Relaxed structures from a DFT study of one Co atom on free-standing monolayer GaS with one S vacancy in the upper face

They can include metastable forms and reference structures, such as a clean host or a free molecule. Learned potentials proposed many of the starting structures, and made any amorphous part.

A slab (CoGa32S31, net moment 3 μB), relaxed in r2SCAN+rVV10:
64
Lattice="14.3082 0 0 -7.1541 12.3913 0 0 0 19" pbc="T T F"
S 7.152 0.002 7.202
S 14.307 0 7.16
S -1.79 3.109 7.176
S 1.786 3.109 7.176
S 5.364 3.098 7.2
S 8.941 3.098 7.2
S -0.002 6.198 7.194
S 3.577 6.195 7.202
S 7.153 6.196 7.199
S 10.728 6.195 7.202
S -5.358 9.288 7.175
S -1.788 9.292 7.194
S 1.785 9.293 7.193
S 5.354 9.288 7.175
S -3.57 12.386 7.177
S 3.566 12.386 7.176
Ga 1.789 1.035 8.234
Ga 12.515 1.034 8.233
Ga 7.152 10.322 8.233
Ga 5.358 1.031 8.269
Ga 8.946 1.031 8.269
Ga -0.002 4.13 8.262
Ga 3.571 4.127 8.269
Ga 7.152 4.131 8.273
Ga 10.734 4.127 8.269
Ga -1.789 7.229 8.269
Ga 1.786 7.229 8.269
Ga 5.365 7.234 8.269
Ga 8.94 7.234 8.269
Ga -3.58 10.326 8.261
Ga -0.002 10.325 8.269
Ga 3.576 10.326 8.261
Ga 1.757 1.017 10.677
Ga 5.358 1.032 10.709
Ga 8.947 1.032 10.708
Ga 12.547 1.016 10.676
Ga -0.002 4.128 10.702
Ga 3.571 4.126 10.709
Ga 7.152 4.131 10.711
Ga 10.734 4.126 10.709
Ga -1.789 7.23 10.707
Ga 1.786 7.23 10.707
Ga 5.366 7.235 10.709
Ga 8.939 7.235 10.709
Ga -3.582 10.328 10.701
Ga -0.002 10.325 10.707
Ga 3.578 10.328 10.701
Ga 7.152 10.361 10.676
Co -0.002 0.001 11.84
S 7.152 0.001 11.778
S -1.78 3.087 11.778
S 1.777 3.088 11.779
S 5.361 3.097 11.783
S 8.943 3.097 11.783
S -0.002 6.193 11.778
S 3.576 6.196 11.778
S 7.153 6.199 11.783
S 10.729 6.196 11.779
S -5.372 9.308 11.778
S -1.793 9.296 11.778
S 1.789 9.296 11.778
S 5.368 9.308 11.778
S -3.593 12.389 11.777
S 3.59 12.388 11.777

A slab (CoGa32S31, net moment 3 μB), relaxed in r2SCAN+rVV10:
64
Lattice="14.3082 0 0 -7.1541 12.3913 0 0 0 19" pbc="T T F"
S -7.099 12.385 6.983
S 1.799 3.156 7.089
S -0.005 6.216 7.149
S 8.948 9.272 7.132
S -3.523 12.378 7.079
S 7.193 0.006 7.226
S -1.77 3.096 7.151
S 5.385 3.103 7.16
S 8.959 3.076 7.208
S 3.581 6.221 7.169
S 7.158 6.19 7.18
S 10.731 6.177 7.197
S -1.786 9.294 7.16
S 1.788 9.311 7.2
S 5.337 9.318 7.19
S 10.779 0.001 7.26
Ga 1.822 1.05 8.08
Ga 7.176 10.376 8.148
Ga 5.36 1.034 8.231
Ga 12.654 1.024 8.226
Ga 0.009 4.147 8.22
Ga 3.584 4.137 8.211
Ga -1.787 7.234 8.244
Ga 1.775 7.232 8.243
Ga 5.373 7.248 8.223
Ga 8.945 7.23 8.248
Ga -3.582 10.335 8.2
Ga 8.985 1.027 8.31
Ga 7.166 4.122 8.257
Ga 10.761 4.102 8.263
Ga -0.013 10.32 8.27
Ga 3.562 10.328 8.317
Ga 1.644 1.108 10.538
Ga 13.248 0.893 10.598
Ga 3.583 4.134 10.648
Ga -3.653 10.356 10.638
Ga 7.088 10.492 10.596
Ga 5.283 1.036 10.668
Ga 8.951 1.027 10.749
Ga 10.787 4.046 10.698
Ga -0.014 4.14 10.664
Ga 7.169 4.115 10.697
Ga -1.82 7.235 10.683
Ga 1.74 7.204 10.68
Ga 5.37 7.2 10.657
Ga 8.917 7.245 10.686
Ga -0.07 10.317 10.707
Ga 3.435 10.29 10.76
S 3.407 0.041 11.674
S 7.078 0.006 11.749
S -1.704 2.958 11.699
S 1.795 3.114 11.709
S 5.353 3.098 11.744
S 3.568 6.202 11.734
S 10.717 6.169 11.736
S -1.888 9.312 11.749
S 8.837 9.373 11.702
S 8.957 3.1 11.795
S -0.042 6.184 11.761
S 7.143 6.194 11.764
S 1.67 9.224 11.804
S 5.292 9.252 11.848
Co 5.453 11.511 12.017
S 3.386 12.266 12.003

A slab (CoGa32S31, net moment 3 μB), relaxed in r2SCAN+rVV10:
64
Lattice="14.3082 0 0 -7.1541 12.3913 0 0 0 19" pbc="T T F"
Co 12.583 0.995 6.81
S -7.005 12.304 7.146
S -1.806 3.187 7.391
S 3.489 12.36 7.39
S 1.781 3.097 7.493
S 5.357 3.093 7.509
S 8.919 3.11 7.527
S -3.582 6.208 7.527
S 0.009 6.191 7.507
S 3.588 6.188 7.522
S 7.153 6.204 7.509
S -5.341 9.275 7.511
S -1.767 9.28 7.492
S 1.796 9.287 7.507
S 5.362 9.298 7.491
S -3.551 12.379 7.513
S -0.015 12.389 7.527
Ga 1.71 0.98 8.475
Ga 7.161 10.417 8.473
Ga 5.351 1.033 8.601
Ga 8.919 1.045 8.589
Ga 0.004 4.122 8.57
Ga 3.569 4.116 8.587
Ga 7.12 4.149 8.594
Ga 10.709 4.143 8.589
Ga -1.775 7.23 8.587
Ga 1.795 7.224 8.582
Ga 5.373 7.241 8.587
Ga 8.935 7.239 8.601
Ga -3.55 10.309 8.583
Ga 0.004 10.312 8.588
Ga 3.586 10.326 8.57
Ga 12.009 1.326 9.036
Ga 1.55 0.749 10.941
Ga 7.282 10.67 10.94
Ga 5.335 1.027 11.032
Ga 8.993 1.02 11.045
Ga -0.021 4.078 11.022
Ga 3.543 4.069 11.026
Ga 7.128 4.145 11.033
Ga 10.766 4.094 11.045
Ga -1.767 7.216 11.027
Ga 1.807 7.218 11.013
Ga 5.402 7.287 11.025
Ga 8.932 7.256 11.032
Ga -3.536 10.301 11.022
Ga 0.021 10.313 11.027
Ga 3.613 10.371 11.021
Ga 12.756 0.898 11.327
S 1.723 2.915 11.994
S 5.492 9.441 11.993
S -3.64 12.372 12.05
S 5.35 3.089 12.113
S 8.937 3.1 12.075
S -3.572 6.2 12.084
S 0.027 6.16 12.076
S 3.595 6.185 12.069
S 7.153 6.213 12.112
S -1.752 9.273 12.112
S 1.834 9.289 12.075
S -5.379 9.354 12.051
S -0.001 12.384 12.083
S -1.771 3.102 12.19
S 3.586 12.374 12.19

A slab (CoGa32S31, net moment 3 μB), relaxed in r2SCAN+rVV10:
64
Lattice="14.3082 0 0 -7.1541 12.3913 0 0 0 19" pbc="T T F"
S -0.001 0.001 7.06
S -1.799 3.118 7.311
S 1.795 3.118 7.311
S 5.367 3.1 7.347
S 8.938 3.1 7.348
S -0.002 6.194 7.342
S 7.152 6.192 7.348
S -5.355 9.277 7.311
S -1.792 9.295 7.342
S 1.788 9.295 7.342
S 5.351 9.276 7.31
S -3.557 12.389 7.311
S 3.554 12.389 7.31
S 7.152 0.005 7.359
S 3.579 6.194 7.359
S 10.726 6.194 7.359
Ga 1.753 1.013 8.278
Ga 12.552 1.013 8.278
Ga 7.152 10.366 8.279
Ga 5.358 1.036 8.421
Ga 8.947 1.036 8.421
Ga -0.002 4.119 8.409
Ga 3.575 4.124 8.421
Ga 7.152 4.131 8.425
Ga 10.729 4.125 8.421
Ga -1.786 7.231 8.417
Ga 1.782 7.231 8.417
Ga 5.369 7.232 8.421
Ga 8.935 7.232 8.421
Ga -3.589 10.332 8.408
Ga -0.002 10.321 8.417
Ga 3.586 10.333 8.408
Co 14.306 0.001 9.589
Ga -0.002 4.104 10.845
Ga -3.603 10.34 10.844
Ga 3.599 10.34 10.844
Ga 1.623 0.938 10.871
Ga 12.682 0.939 10.872
Ga 5.339 1.038 10.859
Ga 8.966 1.038 10.859
Ga 3.568 4.106 10.859
Ga 7.152 4.13 10.864
Ga 10.737 4.106 10.859
Ga -1.787 7.231 10.854
Ga 1.783 7.23 10.853
Ga 5.381 7.248 10.859
Ga 8.923 7.248 10.859
Ga -0.002 10.323 10.854
Ga 7.153 10.516 10.873
S 3.51 0.014 11.907
S 7.152 0.004 11.914
S 10.795 0.014 11.907
S 1.766 3.035 11.907
S 12.538 3.035 11.907
S 5.362 3.097 11.94
S 8.943 3.097 11.94
S -0.002 6.18 11.921
S 3.579 6.194 11.914
S 7.152 6.198 11.94
S 10.726 6.194 11.914
S -1.804 9.302 11.92
S 1.801 9.302 11.92
S 5.409 9.343 11.907
S 8.896 9.343 11.908

A slab (CoGa32S31, net moment 3 μB), relaxed in r2SCAN+rVV10:
64
Lattice="14.3082 0 0 -7.1541 12.3913 0 0 0 19" pbc="T T F"
S -0.146 0.287 6.889
S -5.17 9.203 7.258
Co -5.661 11.399 7.264
S -3.498 12.315 7.369
S 7.154 0.003 7.505
S 1.807 3.112 7.456
S 5.364 3.093 7.496
S 8.934 3.103 7.492
S 12.487 3.14 7.497
S 0.022 6.187 7.464
S 3.595 6.198 7.523
S 7.147 6.199 7.513
S 10.717 6.199 7.522
S -1.69 9.254 7.451
S 1.826 9.283 7.479
S 5.397 9.3 7.487
S 3.548 12.379 7.487
Ga 12.588 0.996 8.42
Ga 1.675 1.024 8.451
Ga 0.006 4.133 8.538
Ga -1.761 7.212 8.549
Ga -3.498 10.249 8.505
Ga 5.351 1.028 8.564
Ga 8.944 1.042 8.568
Ga 3.574 4.119 8.571
Ga 7.154 4.126 8.576
Ga 10.711 4.135 8.582
Ga 1.79 7.227 8.567
Ga 5.374 7.249 8.59
Ga 8.927 7.272 8.562
Ga 0.042 10.314 8.555
Ga 3.594 10.316 8.565
Ga 7.127 10.376 8.589
Ga 1.543 0.929 10.918
Ga 12.77 0.884 10.897
Ga -3.592 10.311 10.941
Ga 5.312 1.025 10.999
Ga 8.979 1.04 11.002
Ga 0.002 4.125 10.974
Ga 3.553 4.089 11.006
Ga 7.155 4.122 11.017
Ga 10.734 4.092 11.01
Ga -1.78 7.224 10.988
Ga 1.779 7.226 11.009
Ga 5.378 7.267 11.029
Ga 8.912 7.284 11.005
Ga 0.006 10.317 10.991
Ga 3.586 10.314 11.003
Ga 7.101 10.581 11.043
S 7.145 0 12.047
S 10.853 0.013 11.997
S 1.735 3.001 12.032
S 12.568 2.985 11.991
S 10.723 6.203 12.044
S -5.421 9.393 12.038
S -3.712 12.385 11.972
S 5.352 3.08 12.082
S 8.945 3.088 12.105
S -0.006 6.179 12.079
S 3.573 6.183 12.067
S 7.157 6.203 12.083
S -1.804 9.3 12.051
S 1.79 9.296 12.085
S 5.388 9.358 12.111

A slab (CoGa32S31, net moment 3 μB), relaxed in r2SCAN+rVV10:
64
Lattice="14.3082 0 0 -7.1541 12.3913 0 0 0 19" pbc="T T F"
S 14.272 0.02 6.753
S 7.165 0.006 7.632
S 1.788 3.085 7.607
S 5.373 3.102 7.611
S 8.952 3.092 7.61
S 0 6.193 7.614
S 3.581 6.193 7.649
S 7.154 6.186 7.611
S 10.731 6.182 7.632
S -5.363 9.291 7.565
S -1.787 9.292 7.608
S 1.791 9.293 7.613
S 5.376 9.3 7.609
S -3.574 12.389 7.564
S -1.766 3.066 7.666
S 3.616 12.387 7.667
Ga 1.539 0.86 8.346
Ga 7.18 10.628 8.347
Ga 12.828 0.854 8.436
Ga -3.596 10.337 8.642
Ga 5.344 1.035 8.672
Ga 8.97 1.039 8.699
Ga 0.021 4.124 8.688
Ga 3.574 4.101 8.687
Ga 7.166 4.123 8.688
Ga 10.739 4.103 8.699
Ga -1.787 7.23 8.683
Ga 1.778 7.234 8.69
Ga 5.389 7.245 8.687
Ga 8.93 7.245 8.672
Ga 0 10.322 8.683
Ga 3.592 10.311 8.689
Co -7.013 12.31 10.063
Ga 8.956 1.047 11.13
Ga 5.351 1.053 11.11
Ga 3.595 4.131 11.123
Ga 7.167 4.123 11.13
Ga 10.725 4.11 11.13
Ga 0.002 4.154 11.121
Ga 1.763 7.242 11.128
Ga 5.374 7.211 11.123
Ga 8.917 7.229 11.111
Ga -1.806 7.25 11.12
Ga -0.028 10.329 11.12
Ga 3.555 10.311 11.122
Ga -3.644 10.364 11.077
Ga 12.746 0.901 11.193
Ga 1.614 1.084 11.281
Ga 7.022 10.452 11.283
S 10.798 0.01 12.146
S 12.545 3.033 12.146
S 3.512 0.044 12.158
S 7.144 0.009 12.186
S 1.791 3.15 12.247
S 5.373 3.102 12.209
S 8.946 3.095 12.229
S -0.026 6.214 12.212
S 3.569 6.199 12.186
S 7.154 6.187 12.209
S 10.718 6.198 12.186
S -1.85 9.328 12.176
S 1.758 9.305 12.213
S 5.321 9.265 12.247
S 8.872 9.327 12.158

A slab (CoGa32S31, net moment 1 μB), relaxed in r2SCAN+rVV10:
64
Lattice="14.3082 0 0 -7.1541 12.3913 0 0 0 19" pbc="T T F"
S -5.345 9.262 7.12
S -3.541 12.386 7.12
S 7.169 0.011 7.217
S 5.355 3.107 7.211
S 8.945 3.095 7.248
S 1.765 3.15 7.15
S -0.026 6.199 7.219
S 3.551 6.209 7.19
S 7.139 6.197 7.211
S 10.727 6.175 7.216
S -1.797 9.296 7.215
S 1.771 9.311 7.219
S 5.307 9.286 7.152
S 10.762 0.022 7.323
S 12.514 3.057 7.324
S -7.134 12.378 7.272
Ga 1.87 1.081 8.193
Ga 7.151 10.229 8.194
Ga -3.604 10.34 8.233
Ga 5.36 1.03 8.263
Ga 8.932 1.04 8.341
Ga -0.004 4.142 8.312
Ga 3.552 4.147 8.259
Ga 7.145 4.134 8.291
Ga 10.717 4.134 8.341
Ga -1.81 7.231 8.292
Ga 1.766 7.239 8.279
Ga 5.338 7.239 8.26
Ga 8.94 7.231 8.263
Ga -0.015 10.34 8.292
Ga 3.563 10.321 8.312
Ga 12.566 1.004 8.468
Ga 1.857 1.19 10.639
Ga 7.051 10.186 10.64
Ga 13.882 0.245 10.719
Ga 5.32 1.041 10.706
Ga 7.137 4.138 10.726
Ga 3.557 4.165 10.701
Ga 1.751 7.248 10.717
Ga 5.324 7.226 10.701
Ga -1.826 7.253 10.729
Ga 8.912 7.26 10.707
Ga -0.042 10.343 10.729
Ga -3.651 10.367 10.677
Ga 8.892 1.035 10.78
Co 11.922 1.373 10.796
Ga -0.018 4.169 10.751
Ga 10.702 4.17 10.78
Ga 3.533 10.319 10.751
S 3.5 0.032 11.774
S 7.082 0.01 11.818
S 5.332 3.11 11.773
S 8.905 3.118 11.84
S 1.791 3.157 11.825
S -0.029 6.245 11.809
S 3.543 6.213 11.789
S 7.125 6.216 11.773
S 10.685 6.25 11.819
S -1.865 9.335 11.768
S 1.729 9.291 11.809
S 5.313 9.259 11.825
S 8.875 9.341 11.774
S -1.783 3.202 11.878
S 3.486 12.331 11.88

A slab (CoGa32S31, net moment 1 μB), relaxed in r2SCAN+rVV10:
64
Lattice="14.3082 0 0 -7.1541 12.3913 0 0 0 19" pbc="T T F"
Co -0.059 2.077 6.626
S -5.344 9.268 7.633
S 5.313 9.262 7.631
S -7.09 12.382 7.613
S 3.594 0.011 7.695
S 5.371 3.087 7.706
S 8.961 3.077 7.718
S -3.569 6.185 7.724
S -0.015 6.189 7.737
S 3.55 6.191 7.701
S 7.156 6.179 7.694
S -1.793 9.298 7.712
S 1.773 9.298 7.716
S 7.181 0.011 7.755
S 10.788 0.001 7.766
S 1.718 3.09 7.77
S -1.724 3.055 7.886
Ga 7.135 10.219 8.724
Ga 5.366 1.022 8.808
Ga 8.987 1.021 8.838
Ga 3.614 4.146 8.78
Ga 7.167 4.12 8.782
Ga 10.687 4.149 8.829
Ga -1.795 7.247 8.81
Ga 1.771 7.244 8.802
Ga 5.361 7.224 8.752
Ga 8.937 7.237 8.767
Ga -3.595 10.33 8.765
Ga -0.009 10.326 8.807
Ga 3.576 10.303 8.806
Ga 12.602 0.912 8.939
Ga 1.813 0.98 8.866
Ga 0.017 4.212 8.959
Ga 5.301 1.032 11.248
Ga 3.554 4.121 11.23
Ga 7.181 4.113 11.221
Ga 5.362 7.229 11.19
Ga 1.758 7.255 11.246
Ga 8.903 7.283 11.209
Ga -0.036 10.342 11.243
Ga -3.668 10.382 11.205
Ga 6.967 10.529 11.187
Ga 13.101 0.696 11.329
Ga 9.049 1.01 11.278
Ga 1.474 1.075 11.314
Ga 10.798 4.074 11.278
Ga -1.816 7.27 11.252
Ga 3.57 10.329 11.252
Ga -0.008 4.181 11.386
S 8.807 9.4 12.216
S 3.42 0.046 12.271
S 7.152 0.02 12.289
S 12.576 2.993 12.301
S 5.364 3.111 12.284
S 8.968 3.09 12.317
S 3.567 6.202 12.263
S 7.146 6.191 12.267
S 10.703 6.21 12.274
S -1.869 9.349 12.29
S 1.757 9.316 12.312
S 5.34 9.256 12.291
S 3.742 12.378 12.286
S 1.806 3.147 12.374
S -0.03 6.279 12.373

A slab (CoGa32S31, net moment 1 μB), relaxed in r2SCAN+rVV10:
64
Lattice="14.3082 0 0 -7.1541 12.3913 0 0 0 19" pbc="T T F"
S -5.374 9.332 7
S 14.28 0.015 7.086
S 3.577 0.04 7.237
S 10.7 0.032 7.225
S -1.805 3.136 7.235
S 1.765 3.128 7.247
S -0.029 6.238 7.241
S 1.753 9.326 7.24
S 5.316 9.326 7.21
S 7.139 0.043 7.265
S 5.352 3.14 7.261
S 8.924 3.134 7.252
S 3.556 6.227 7.271
S 7.136 6.229 7.259
S 10.701 6.227 7.294
S -1.806 9.338 7.253
Ga 1.718 1.017 8.237
Ga 12.537 1.035 8.24
Ga 7.151 10.353 8.186
Ga 5.349 1.076 8.332
Ga 8.936 1.071 8.327
Ga 10.716 4.145 8.334
Ga -0.021 4.174 8.314
Ga 3.552 4.157 8.333
Ga 7.143 4.168 8.336
Ga -1.808 7.276 8.334
Ga 1.757 7.265 8.324
Ga 5.352 7.282 8.324
Ga 8.908 7.341 8.259
Ga -3.636 10.346 8.252
Ga -0.019 10.366 8.33
Ga 3.542 10.36 8.307
Co -5.417 9.395 9.522
Ga 1.593 0.938 10.687
Ga 12.707 0.92 10.688
Ga 3.566 10.368 10.742
Ga 7.185 10.687 10.747
Ga 5.328 1.081 10.766
Ga 8.969 1.075 10.766
Ga 3.548 4.142 10.77
Ga 10.738 4.117 10.768
Ga -0.012 4.155 10.75
Ga 7.148 4.175 10.773
Ga -1.805 7.272 10.763
Ga 1.766 7.266 10.764
Ga 5.384 7.333 10.754
Ga 8.903 7.376 10.818
Ga -3.638 10.347 10.823
Ga -0.013 10.368 10.766
S 7.145 0.046 11.828
S 10.817 0.043 11.789
S 3.476 0.055 11.792
S 1.733 3.032 11.787
S 12.559 3.017 11.785
S 5.351 3.14 11.848
S -0.021 6.218 11.84
S 3.574 6.245 11.812
S 10.703 6.23 11.797
S 7.144 6.255 11.831
S -1.811 9.342 11.84
S 1.78 9.337 11.835
S 5.417 9.446 11.771
S 8.937 3.13 11.853
S 8.833 9.459 12
